Relaxed surfaces of BaIrZn2 (Cmcm)

Miller indices refer to the conventional cell with roughly a = 4.3 Å, b = 11.7 Å, c = 7.6 Å. A slab's termination, or an adsorbate's site, needn't be the most stable one. Unless it was free, the lattice is the bulk crystal's, which may come from another functional.

A (010) slab (6 Ba, 6 Ir and 12 Zn atoms), relaxed in r2SCAN:
24
Lattice="4.2434 0 0 0 7.5049 0 0 0 31.9959" pbc="T T F"
Ba 0 5.629 8.022
Zn 2.122 0.55 9.537
Zn 2.122 3.202 9.537
Ir 0 1.876 10
Ir 2.122 5.629 10.335
Zn 0 4.249 10.924
Zn 0 7.008 10.924
Ba 2.122 1.876 12.555
Ba 2.122 5.629 13.67
Zn 0 0.488 15.324
Zn 0 3.264 15.324
Ir 2.122 1.876 15.66
Ir 0 5.629 16.336
Zn 2.122 4.24 16.672
Zn 2.122 7.017 16.672
Ba 0 1.876 18.326
Ba 0 5.629 19.441
Zn 2.122 0.497 21.072
Zn 2.122 3.256 21.072
Ir 0 1.876 21.661
Ir 2.122 5.629 21.996
Zn 0 4.303 22.459
Zn 0 6.955 22.459
Ba 2.122 1.876 23.974

A (001) slab (4 Ba, 4 Ir and 8 Zn atoms), relaxed in r2SCAN:
16
Lattice="4.2434 0 0 2.1217 5.7867 0 0 0 29.8419" pbc="T T F"
Zn 4.243 3.787 8.128
Ba 4.243 0.682 9.039
Ir 2.122 3.332 9.357
Zn 4.243 3.561 10.765
Zn 2.122 2.176 11.637
Ba 2.122 5.187 13.003
Ir 4.243 2.502 13.085
Zn 2.122 2.17 14.436
Zn 4.243 3.617 15.406
Ba 4.243 0.599 16.839
Ir 2.122 3.284 16.757
Zn 4.243 3.611 18.204
Zn 2.122 2.225 19.077
Ir 4.243 2.455 20.485
Ba 2.122 5.104 20.802
Zn 2.122 2 21.714
